Relaxed structures from a DFT study of the reaction Ta(NMe2)5 → Ta(NMe2)4* + NMe2* (dissociative adsorption) on bare Ru(0001)

They can include metastable forms and reference structures, such as a clean host or a free molecule. Learned potentials proposed many of the starting structures, and made any amorphous part.

A slab (C10H30N5Ru64Ta), relaxed in r2SCAN+rVV10 with the first 32 atoms held:
110
Lattice="10.788 0 0 -5.394 9.3427 0 0 0 27.5" pbc="T T F"
Ru 0 1.557 6
Ru 2.697 1.557 6
Ru 5.394 1.557 6
Ru 8.091 1.557 6
Ru -1.348 3.893 6
Ru 1.349 3.893 6
Ru 4.046 3.893 6
Ru 6.743 3.893 6
Ru -2.697 6.229 6
Ru 0 6.229 6
Ru 2.697 6.229 6
Ru 5.394 6.229 6
Ru -4.045 8.564 6
Ru -1.348 8.564 6
Ru 1.349 8.564 6
Ru 4.046 8.564 6
Ru 1.349 0.779 8.126
Ru 4.045 0.779 8.126
Ru 6.743 0.779 8.126
Ru 9.44 0.779 8.126
Ru 0 3.114 8.126
Ru 2.697 3.114 8.126
Ru 5.394 3.114 8.126
Ru 8.091 3.114 8.126
Ru -1.348 5.45 8.126
Ru 1.349 5.45 8.126
Ru 4.046 5.45 8.126
Ru 6.743 5.45 8.126
Ru -2.697 7.786 8.126
Ru 0 7.786 8.126
Ru 2.697 7.786 8.126
Ru 5.394 7.786 8.126
Ru 2.687 1.565 10.225
Ru 8.093 1.563 10.248
Ru 4.031 3.901 10.238
Ru 6.75 3.894 10.241
Ru 0.006 6.228 10.23
Ru -1.35 8.563 10.242
Ru 1.349 8.564 10.24
Ru -0.007 1.572 10.254
Ru 5.393 1.558 10.25
Ru -1.336 3.884 10.273
Ru 1.353 3.893 10.267
Ru -2.71 6.23 10.257
Ru 2.695 6.215 10.272
Ru 5.375 6.227 10.263
Ru -4.045 8.551 10.255
Ru 4.04 8.562 10.257
Ru 1.346 0.768 12.289
Ru 4.043 0.78 12.292
Ru 6.76 0.775 12.283
Ru 9.398 0.779 12.286
Ru 2.715 3.111 12.311
Ru 5.415 3.113 12.278
Ru 8.089 3.089 12.29
Ru -1.375 5.456 12.288
Ru 6.753 5.469 12.277
Ru -2.717 7.787 12.278
Ru -0.007 7.838 12.253
Ru 2.707 7.821 12.29
Ru 5.402 7.772 12.292
Ru 4.051 5.42 12.442
Ru 1.315 5.498 12.422
Ru 0.003 3.071 12.451
H 1.502 1.026 14.225
H 4.311 1.569 14.191
H -1.105 4.984 14.204
H -0.98 6.819 14.226
H 5.253 3.226 14.287
H -0.306 0.709 14.435
N 0.854 5.786 14.507
H 6.315 4.663 14.565
N 4.229 5.091 14.621
H 2.355 7.276 14.601
N 0.278 2.745 14.669
C -0.592 5.871 14.654
C 0.561 1.313 14.76
Ta 2.186 4.012 14.795
C 5.354 4.188 14.833
H 5.504 6.765 14.84
H 0.719 7.889 14.77
C 1.381 7.053 15.041
H 3.37 0.323 15.087
C 3.888 1.292 15.175
H 9.065 2.252 15.166
C 4.638 6.311 15.347
H 3.854 7.054 15.401
C -0.903 2.875 15.548
H -1.271 3.886 15.635
N 3.029 2.337 15.69
H -0.94 5.889 15.695
H 0.776 1 15.789
H 4.761 1.129 15.828
H 5.434 3.864 15.883
H 1.489 7.022 16.13
H 4.947 6.066 16.368
H -0.649 2.525 16.559
N 2.152 4.684 16.773
H 0.075 5.027 16.899
H 2.382 0.83 17.026
C 2.682 1.887 17.039
H 4.153 4.254 17.273
H 1.869 2.468 17.465
C 0.965 5.038 17.517
H 3.549 1.946 17.71
C 3.255 4.687 17.709
H 3.487 5.711 18.039
H 1.044 6.028 17.997
H 0.793 4.318 18.335
H 3.015 4.115 18.618

A slab (C10H30N5Ru64Ta), relaxed in r2SCAN+rVV10 with the first 32 atoms held:
110
Lattice="10.788 0 0 -5.394 9.3427 0 0 0 27.5" pbc="T T F"
Ru 0 1.557 6
Ru 2.697 1.557 6
Ru 5.394 1.557 6
Ru 8.091 1.557 6
Ru -1.348 3.893 6
Ru 1.349 3.893 6
Ru 4.046 3.893 6
Ru 6.743 3.893 6
Ru -2.697 6.229 6
Ru 0 6.229 6
Ru 2.697 6.229 6
Ru 5.394 6.229 6
Ru -4.045 8.564 6
Ru -1.348 8.564 6
Ru 1.349 8.564 6
Ru 4.046 8.564 6
Ru 1.349 0.779 8.126
Ru 4.045 0.779 8.126
Ru 6.743 0.779 8.126
Ru 9.44 0.779 8.126
Ru 0 3.114 8.126
Ru 2.697 3.114 8.126
Ru 5.394 3.114 8.126
Ru 8.091 3.114 8.126
Ru -1.348 5.45 8.126
Ru 1.349 5.45 8.126
Ru 4.046 5.45 8.126
Ru 6.743 5.45 8.126
Ru -2.697 7.786 8.126
Ru 0 7.786 8.126
Ru 2.697 7.786 8.126
Ru 5.394 7.786 8.126
Ru 2.689 1.566 10.225
Ru 8.092 1.562 10.242
Ru 4.032 3.902 10.246
Ru 6.748 3.893 10.246
Ru 0.004 6.225 10.238
Ru -1.353 8.563 10.245
Ru 1.346 8.572 10.231
Ru -0.011 1.575 10.251
Ru 5.393 1.56 10.252
Ru -1.334 3.891 10.268
Ru 1.35 3.894 10.264
Ru -2.701 6.228 10.269
Ru 2.698 6.211 10.271
Ru 5.376 6.228 10.261
Ru -4.049 8.546 10.253
Ru 4.048 8.565 10.255
Ru 1.335 0.765 12.279
Ru 4.045 0.788 12.292
Ru 6.751 0.797 12.275
Ru 9.404 0.788 12.279
Ru 2.689 3.093 12.312
Ru 5.409 3.104 12.286
Ru 8.093 3.102 12.291
Ru -1.373 5.466 12.298
Ru 6.764 5.468 12.285
Ru -2.703 7.769 12.287
Ru -0.035 7.833 12.253
Ru 2.709 7.823 12.284
Ru 5.405 7.773 12.291
Ru 4.054 5.432 12.447
Ru 1.325 5.512 12.41
Ru 0.012 3.078 12.451
H 3.346 0.948 14.214
H 1.492 0.985 14.223
H 5.241 3.266 14.307
H 2.68 7.514 14.273
H 0.957 8.084 14.317
H 6.301 4.745 14.462
H -0.769 5.202 14.47
N 1.202 5.981 14.5
H -0.272 0.66 14.55
N 0.277 2.72 14.625
N 4.214 5.126 14.659
C 1.674 7.341 14.717
C 0.59 1.304 14.795
Ta 2.234 4.009 14.793
C 5.374 4.248 14.81
H -0.673 6.929 14.832
H 9.01 2.283 14.882
H 4.924 1.233 15.028
C -0.183 5.963 15.004
H 5.528 6.735 15.072
C 3.831 1.222 15.168
C -0.986 2.857 15.386
H -1.325 3.88 15.476
C 4.605 6.293 15.474
H 3.856 7.07 15.504
N 3.319 2.477 15.678
H 0.89 1.065 15.828
H 1.787 7.604 15.777
H 3.604 0.39 15.855
H 5.55 3.985 15.861
H -0.219 5.719 16.071
H -0.874 2.447 16.395
H 4.802 5.973 16.508
N 1.676 4.343 16.773
H 2.417 6.312 16.907
H 4.962 2.339 17.001
C 3.889 2.569 17.025
H 1.105 2.378 17.267
H 3.759 3.559 17.453
C 1.896 5.571 17.504
H 3.434 1.829 17.696
C 1.141 3.374 17.704
H 0.963 6.021 17.883
H 0.124 3.649 18.022
H 2.524 5.381 18.39
H 1.749 3.317 18.619

A slab (C10H30N5Ru64Ta), relaxed in r2SCAN+rVV10 with the first 32 atoms held:
110
Lattice="10.788 0 0 -5.394 9.3427 0 0 0 27.5" pbc="T T F"
Ru 0 1.557 6
Ru 2.697 1.557 6
Ru 5.394 1.557 6
Ru 8.091 1.557 6
Ru -1.348 3.893 6
Ru 1.349 3.893 6
Ru 4.046 3.893 6
Ru 6.743 3.893 6
Ru -2.697 6.229 6
Ru 0 6.229 6
Ru 2.697 6.229 6
Ru 5.394 6.229 6
Ru -4.045 8.564 6
Ru -1.348 8.564 6
Ru 1.349 8.564 6
Ru 4.046 8.564 6
Ru 1.349 0.779 8.126
Ru 4.045 0.779 8.126
Ru 6.743 0.779 8.126
Ru 9.44 0.779 8.126
Ru 0 3.114 8.126
Ru 2.697 3.114 8.126
Ru 5.394 3.114 8.126
Ru 8.091 3.114 8.126
Ru -1.348 5.45 8.126
Ru 1.349 5.45 8.126
Ru 4.046 5.45 8.126
Ru 6.743 5.45 8.126
Ru -2.697 7.786 8.126
Ru 0 7.786 8.126
Ru 2.697 7.786 8.126
Ru 5.394 7.786 8.126
Ru 5.392 1.559 10.237
Ru 8.085 1.551 10.243
Ru -1.335 3.903 10.244
Ru 4.051 3.895 10.242
Ru -2.686 6.229 10.225
Ru 2.682 6.232 10.245
Ru 5.393 6.232 10.244
Ru -4.059 8.578 10.248
Ru 2.696 1.547 10.251
Ru 0.003 1.572 10.259
Ru 1.325 3.9 10.276
Ru 6.734 3.895 10.251
Ru 0 6.218 10.264
Ru -1.334 8.562 10.255
Ru 1.338 8.551 10.263
Ru 4.042 8.566 10.259
Ru 9.438 0.734 12.278
Ru 1.327 0.755 12.289
Ru 4.066 0.785 12.282
Ru 6.723 0.785 12.285
Ru 2.725 3.102 12.28
Ru 5.403 3.11 12.28
Ru 8.072 3.11 12.29
Ru -1.359 5.48 12.311
Ru 4.093 5.484 12.264
Ru 6.744 5.459 12.29
Ru -2.712 7.805 12.272
Ru 2.716 7.813 12.288
Ru 5.385 7.805 12.285
Ru -0.06 3.119 12.447
Ru -0.022 7.784 12.429
Ru 1.412 5.422 12.473
H 3.551 3.777 14.076
H 1.918 2.912 14.2
H 8.18 3.562 14.154
H -3.423 6.219 14.225
H 8.699 1.784 14.393
H -2.394 7.902 14.474
H 3.83 0.135 14.604
C 2.553 3.725 14.601
N 1.891 5.018 14.551
H 3.799 5.953 14.556
N -0.263 7.796 14.605
C 8.836 2.834 14.708
N -0.544 3.224 14.677
Ta -0.264 5.504 14.817
H 1.751 8.451 14.84
H 5.946 0.377 14.925
C -1.542 8.421 14.936
H -0.09 1.225 15.231
H 6.698 4.853 15.172
C 7.327 5.757 15.226
C 2.865 5.938 15.154
H 2.492 6.951 15.203
C 0.753 8.674 15.211
C 0.053 2.246 15.612
H 2.854 3.415 15.61
H 8.408 2.898 15.716
N -2.132 5.475 15.726
H 1.11 2.392 15.781
H 6.794 6.475 15.871
H -1.739 8.422 16.019
H 3.138 5.611 16.163
H 0.745 8.61 16.304
H -0.447 2.32 16.588
N 0.38 5.76 16.785
H 1.683 4.103 16.905
H 7.639 4.177 17.055
C -2.355 4.937 17.07
H -0.912 7.347 17.296
H -1.458 4.484 17.483
C 1.232 4.863 17.533
C -0.13 6.732 17.731
H -2.703 5.722 17.754
H 2.033 5.399 18.067
H 0.677 7.39 18.085
H 0.649 4.335 18.308
H -0.544 6.246 18.627

A slab (C10H30N5Ru64Ta), relaxed in r2SCAN+rVV10 with the first 32 atoms held:
110
Lattice="10.788 0 0 -5.394 9.3427 0 0 0 27.5" pbc="T T F"
Ru 0 1.557 6
Ru 2.697 1.557 6
Ru 5.394 1.557 6
Ru 8.091 1.557 6
Ru -1.348 3.893 6
Ru 1.348 3.893 6
Ru 4.045 3.893 6
Ru 6.743 3.893 6
Ru -2.697 6.228 6
Ru 0 6.228 6
Ru 2.697 6.228 6
Ru 5.394 6.228 6
Ru -4.045 8.564 6
Ru -1.348 8.564 6
Ru 1.348 8.564 6
Ru 4.045 8.564 6
Ru 1.348 0.779 8.126
Ru 4.045 0.779 8.126
Ru 6.743 0.779 8.126
Ru 9.44 0.779 8.126
Ru 0 3.114 8.126
Ru 2.697 3.114 8.126
Ru 5.394 3.114 8.126
Ru 8.091 3.114 8.126
Ru -1.348 5.45 8.126
Ru 1.348 5.45 8.126
Ru 4.045 5.45 8.126
Ru 6.743 5.45 8.126
Ru -2.697 7.786 8.126
Ru 0 7.786 8.126
Ru 2.697 7.786 8.126
Ru 5.394 7.786 8.126
Ru -0.003 1.56 10.25
Ru 5.394 1.557 10.245
Ru -2.694 6.227 10.244
Ru 2.697 1.556 10.257
Ru 8.085 1.556 10.261
Ru -1.348 3.899 10.253
Ru 1.345 3.892 10.257
Ru 4.046 3.895 10.251
Ru 6.737 3.895 10.256
Ru -0.004 6.226 10.265
Ru 2.694 6.229 10.252
Ru 5.389 6.227 10.253
Ru -4.046 8.566 10.25
Ru -1.356 8.565 10.258
Ru 1.348 8.568 10.254
Ru 4.041 8.566 10.26
Ru 1.344 0.782 12.307
Ru 4.032 0.801 12.302
Ru 6.746 0.784 12.297
Ru 9.441 0.763 12.304
Ru 0.006 3.105 12.296
Ru 2.709 3.101 12.297
Ru 5.371 3.111 12.302
Ru 8.09 3.121 12.331
Ru 1.355 5.44 12.315
Ru -1.358 5.455 12.296
Ru 4.049 5.452 12.302
Ru 6.734 5.46 12.297
Ru -2.712 7.782 12.298
Ru -0.013 7.792 12.334
Ru 2.714 7.796 12.3
Ru 5.38 7.794 12.297
H 8.28 3.015 14.343
H -0.34 8.275 14.251
H 1.601 5.123 14.626
H 0.387 3.852 14.886
H 6.164 6.323 15
H 0.751 7.014 14.977
H -3.289 7.48 15.006
H 7.251 4.311 15.06
C 0.124 7.865 15.219
C 7.87 3.456 15.315
C 1.15 4.441 15.398
H 0.753 8.705 15.549
H -0.75 2.063 15.585
H -2.035 9.27 15.578
H 7.242 2.641 15.707
H 1.977 3.777 15.692
C -3.998 6.961 15.654
N -0.921 7.55 16.137
H 6.111 7.706 16.097
N -1.831 3.79 16.176
C -1.089 2.579 16.498
N 0.598 5.175 16.496
C -1.639 8.771 16.478
H 2.246 6.515 16.553
N -3.315 6.181 16.657
H 5.854 4.821 16.839
Ta -1.358 5.672 16.849
H 4.434 0.14 16.967
H 9.057 1.874 17.044
H -0.214 2.801 17.106
H -2.472 8.565 17.148
C 1.657 5.868 17.218
C 6.495 5.461 17.462
H 2.354 5.144 17.662
H 5.834 6.168 17.984
H 1.244 6.488 18.015
H 6.984 4.831 18.206
N -1.266 5.675 18.823
H 0.048 4.042 18.962
H -2.558 7.312 19.069
C -0.509 4.718 19.609
C -1.952 6.634 19.669
H -1.172 4.12 20.248
H -1.235 7.23 20.249
H 0.208 5.232 20.264
H -2.614 6.124 20.382

A slab (C10H30N5Ru64Ta), relaxed in r2SCAN+rVV10 with the first 32 atoms held:
110
Lattice="10.788 0 0 -5.394 9.3427 0 0 0 27.5" pbc="T T F"
Ru 0 1.557 6
Ru 2.697 1.557 6
Ru 5.394 1.557 6
Ru 8.091 1.557 6
Ru -1.348 3.893 6
Ru 1.349 3.893 6
Ru 4.046 3.893 6
Ru 6.743 3.893 6
Ru -2.697 6.229 6
Ru 0 6.229 6
Ru 2.697 6.229 6
Ru 5.394 6.229 6
Ru -4.045 8.564 6
Ru -1.348 8.564 6
Ru 1.349 8.564 6
Ru 4.046 8.564 6
Ru 1.349 0.779 8.126
Ru 4.045 0.779 8.126
Ru 6.743 0.779 8.126
Ru 9.44 0.779 8.126
Ru 0 3.114 8.126
Ru 2.697 3.114 8.126
Ru 5.394 3.114 8.126
Ru 8.091 3.114 8.126
Ru -1.348 5.45 8.126
Ru 1.349 5.45 8.126
Ru 4.046 5.45 8.126
Ru 6.743 5.45 8.126
Ru -2.697 7.786 8.126
Ru 0 7.786 8.126
Ru 2.697 7.786 8.126
Ru 5.394 7.786 8.126
Ru 5.383 1.55 10.239
Ru 8.097 1.555 10.229
Ru -1.339 3.896 10.24
Ru 4.033 3.893 10.242
Ru 6.741 3.895 10.25
Ru 0 6.234 10.247
Ru 2.687 6.207 10.238
Ru -4.046 8.566 10.226
Ru -1.351 8.582 10.242
Ru 1.336 8.571 10.222
Ru 4.07 8.582 10.239
Ru 0.016 1.566 10.27
Ru 2.675 1.565 10.277
Ru 1.35 3.891 10.323
Ru -2.693 6.23 10.258
Ru 5.384 6.226 10.252
Ru 2.727 7.808 12.241
Ru 4.084 0.774 12.286
Ru 6.728 0.805 12.265
Ru 9.417 0.774 12.263
Ru 5.421 3.113 12.275
Ru 8.054 3.119 12.264
Ru -1.392 5.444 12.283
Ru 4.079 5.444 12.281
Ru 6.732 5.436 12.29
Ru 1.295 5.522 12.348
Ru -2.683 7.758 12.273
Ru 5.409 7.755 12.27
Ru 0.066 7.794 12.36
Ru -0.075 3.102 12.461
Ru 2.755 3.111 12.471
Ru 1.33 0.718 12.561
H 2.985 7.539 14.123
N 0.838 7.166 14.231
H -2.931 7.692 14.489
H 9.021 1.342 14.629
N -0.525 3.069 14.627
H 4.028 5.187 14.59
H 5.546 7.686 14.556
N 1.317 0.104 14.656
Ta 1.335 2.192 14.7
N 3.097 3.292 14.651
H -1.516 4.906 14.698
C 2.06 7.762 14.731
H -1.983 9.184 14.707
H 2.264 5.226 14.834
H 4.302 1.559 14.901
H 8.19 2.854 14.936
H 5.184 3.077 14.901
H 0.232 4.999 14.947
H 1.974 8.849 14.887
H 4.617 9.167 14.876
C -2.895 8.677 15.011
C 9.121 2.303 15.139
C 3.173 4.683 15.092
H -1.087 6.905 15.052
C 5.552 8.661 15.091
C 4.251 2.595 15.235
C -0.651 4.41 15.177
C -0.111 7.29 15.331
H -0.221 8.346 15.619
H 2.35 7.305 15.696
H -2.848 8.448 16.085
H 9.222 2.144 16.223
H 3.36 4.745 16.173
H 0.247 6.754 16.227
H 5.601 8.428 16.162
H 4.196 2.628 16.333
H -0.831 4.386 16.26
N 1.37 2.079 16.764
H 1.343 4.201 16.831
H 1.409 0.037 17.29
C 1.391 3.337 17.493
C 1.395 1.019 17.747
H 2.305 3.435 18.1
H 0.538 3.411 18.186
H 0.518 1.068 18.412
H 2.284 1.098 18.394

A slab (C10H30N5Ru64Ta), relaxed in r2SCAN+rVV10 with the first 32 atoms held:
110
Lattice="10.788 0 0 -5.394 9.3427 0 0 0 27.5" pbc="T T F"
Ru 0 1.557 6
Ru 2.697 1.557 6
Ru 5.394 1.557 6
Ru 8.091 1.557 6
Ru -1.348 3.893 6
Ru 1.349 3.893 6
Ru 4.046 3.893 6
Ru 6.743 3.893 6
Ru -2.697 6.229 6
Ru 0 6.229 6
Ru 2.697 6.229 6
Ru 5.394 6.229 6
Ru -4.045 8.564 6
Ru -1.348 8.564 6
Ru 1.349 8.564 6
Ru 4.046 8.564 6
Ru 1.349 0.779 8.126
Ru 4.045 0.779 8.126
Ru 6.743 0.779 8.126
Ru 9.44 0.779 8.126
Ru 0 3.114 8.126
Ru 2.697 3.114 8.126
Ru 5.394 3.114 8.126
Ru 8.091 3.114 8.126
Ru -1.348 5.45 8.126
Ru 1.349 5.45 8.126
Ru 4.046 5.45 8.126
Ru 6.743 5.45 8.126
Ru -2.697 7.786 8.126
Ru 0 7.786 8.126
Ru 2.697 7.786 8.126
Ru 5.394 7.786 8.126
Ru -0.014 1.553 10.239
Ru 8.102 1.55 10.241
Ru -1.351 3.88 10.222
Ru 1.344 3.893 10.249
Ru 4.038 3.903 10.24
Ru 6.742 3.903 10.226
Ru -2.724 6.243 10.236
Ru 0.026 6.235 10.241
Ru -4.049 8.569 10.232
Ru 1.353 8.558 10.234
Ru 2.694 1.563 10.254
Ru 5.394 1.558 10.254
Ru 2.695 6.239 10.326
Ru 5.377 6.236 10.266
Ru 4.039 8.546 10.279
Ru -1.342 8.562 10.255
Ru -1.387 5.472 12.24
Ru 1.37 0.813 12.266
Ru 4.046 0.78 12.292
Ru 6.735 0.804 12.278
Ru 9.43 0.821 12.289
Ru 2.717 3.08 12.281
Ru 5.405 3.092 12.268
Ru 8.077 3.1 12.261
Ru 1.314 5.376 12.348
Ru 6.756 5.434 12.258
Ru -2.678 7.828 12.27
Ru -0.013 7.814 12.282
Ru -0.043 3.169 12.363
Ru 4.077 5.397 12.475
Ru 2.688 7.828 12.536
Ru 5.465 7.825 12.488
H -1.294 5.804 14.131
N 0.095 4.126 14.238
H 6.697 0.635 14.612
H 5.432 3.237 14.614
H 6.41 4.71 14.643
N 4.301 5.014 14.644
H 0.156 7.885 14.562
H -2.761 7.974 14.56
N 5.92 8.032 14.631
C -1.031 4.887 14.736
Ta 4.092 7.068 14.679
N 2.259 8.093 14.677
H 1.388 0.588 14.815
H 10.414 0.592 14.821
H 8.452 0.714 14.826
H -3.53 6.392 14.822
H 1.052 6.368 14.839
H 3.132 3.305 14.916
H -1.933 4.272 14.878
H 1.266 2.572 15.036
C 5.494 4.263 15.031
H 2.241 4.821 15.021
C 7.565 0.148 15.105
C -3.599 7.448 15.069
C 1.025 7.427 15.088
C 0.498 0.045 15.175
C 0.454 3.228 15.328
C 3.178 4.341 15.286
H -0.41 2.608 15.608
H -0.786 5.355 15.707
H 5.56 4.16 16.122
H -3.453 7.592 16.147
H 7.404 0.233 16.188
H 0.745 3.794 16.229
H 0.833 7.549 16.162
H 0.509 0.025 16.275
H 3.304 4.329 16.378
H 5.924 6.114 16.811
N 4.054 7.11 16.755
H 2.256 8.07 17.3
C 5.166 6.519 17.478
C 3.114 7.583 17.746
H 4.828 5.697 18.13
H 5.66 7.256 18.131
H 2.741 6.754 18.371
H 3.587 8.304 18.432

A slab (C10H30N5Ru64Ta), relaxed in r2SCAN+rVV10 with the first 32 atoms held:
110
Lattice="10.788 0 0 -5.394 9.3427 0 0 0 27.5" pbc="T T F"
Ru 0 1.557 6
Ru 2.697 1.557 6
Ru 5.394 1.557 6
Ru 8.091 1.557 6
Ru -1.348 3.893 6
Ru 1.348 3.893 6
Ru 4.045 3.893 6
Ru 6.743 3.893 6
Ru -2.697 6.228 6
Ru 0 6.228 6
Ru 2.697 6.228 6
Ru 5.394 6.228 6
Ru -4.045 8.564 6
Ru -1.348 8.564 6
Ru 1.348 8.564 6
Ru 4.045 8.564 6
Ru 1.348 0.779 8.126
Ru 4.045 0.779 8.126
Ru 6.743 0.779 8.126
Ru 9.44 0.779 8.126
Ru 0 3.114 8.126
Ru 2.697 3.114 8.126
Ru 5.394 3.114 8.126
Ru 8.091 3.114 8.126
Ru -1.348 5.45 8.126
Ru 1.348 5.45 8.126
Ru 4.045 5.45 8.126
Ru 6.743 5.45 8.126
Ru -2.697 7.786 8.126
Ru 0 7.786 8.126
Ru 2.697 7.786 8.126
Ru 5.394 7.786 8.126
Ru 5.406 1.562 10.247
Ru 1.354 3.898 10.248
Ru 4.046 3.879 10.235
Ru 6.753 3.877 10.25
Ru -2.694 6.221 10.238
Ru 2.681 6.238 10.239
Ru 5.414 6.243 10.247
Ru -4.055 8.573 10.235
Ru -1.344 8.568 10.239
Ru -0.02 1.56 10.264
Ru 2.698 1.558 10.259
Ru 8.089 1.557 10.276
Ru -1.354 3.877 10.266
Ru -0.001 6.234 10.254
Ru 1.359 8.576 10.253
Ru 4.036 8.588 10.252
Ru 4.077 5.471 12.228
Ru 1.353 0.772 12.28
Ru 4.011 0.774 12.282
Ru -0.022 3.111 12.287
Ru 5.395 3.109 12.265
Ru 2.702 3.181 12.345
Ru -1.347 5.47 12.282
Ru 6.769 5.485 12.272
Ru -2.699 7.783 12.283
Ru -0.02 7.752 12.278
Ru 2.685 7.793 12.272
Ru 5.436 7.798 12.269
Ru 1.397 5.423 12.355
Ru 6.628 0.705 12.505
Ru 8.084 3.202 12.505
Ru 9.498 0.733 12.552
N 2.271 4.418 14.063
H 4.128 5.527 14.266
H 4.034 0.561 14.498
H 0.552 3.329 14.479
H 5.743 3.828 14.538
H 3.448 7.788 14.522
N 6.148 0.479 14.63
H 1.014 0.995 14.575
H 6.708 5.322 14.551
H 5.21 7.735 14.645
N 9.77 0.337 14.7
Ta 7.989 1.46 14.655
N 7.834 3.538 14.68
H 4.815 2.139 14.759
H -0.125 7.908 14.834
C 3.316 5.047 14.855
H 1.63 7.909 14.946
C 4.872 1.084 15.02
C 1.345 3.855 15.017
C 6.627 4.295 14.977
H -1.582 5.127 14.958
C 4.302 8.255 15.017
C 0.744 8.473 15.218
C 0.206 0.868 15.318
H -0.995 3.531 15.435
C -1.867 4.171 15.426
H 3.805 4.308 15.507
H 2.893 5.837 15.492
H 0.889 4.641 15.64
H 1.85 3.13 15.675
H 0.023 1.831 15.79
H 0.581 0.185 16.086
H 4.686 0.953 16.095
H 6.481 4.414 16.061
H 4.228 8.078 16.1
H 0.671 8.542 16.313
H -2.174 4.344 16.466
N 8.005 1.387 16.736
H 6.178 2.454 16.754
H 9.745 0.334 17.304
C 6.898 2.007 17.438
C 8.878 0.818 17.736
H 6.352 1.278 18.06
H 7.244 2.802 18.118
H 8.349 0.072 18.353
H 9.245 1.591 18.432
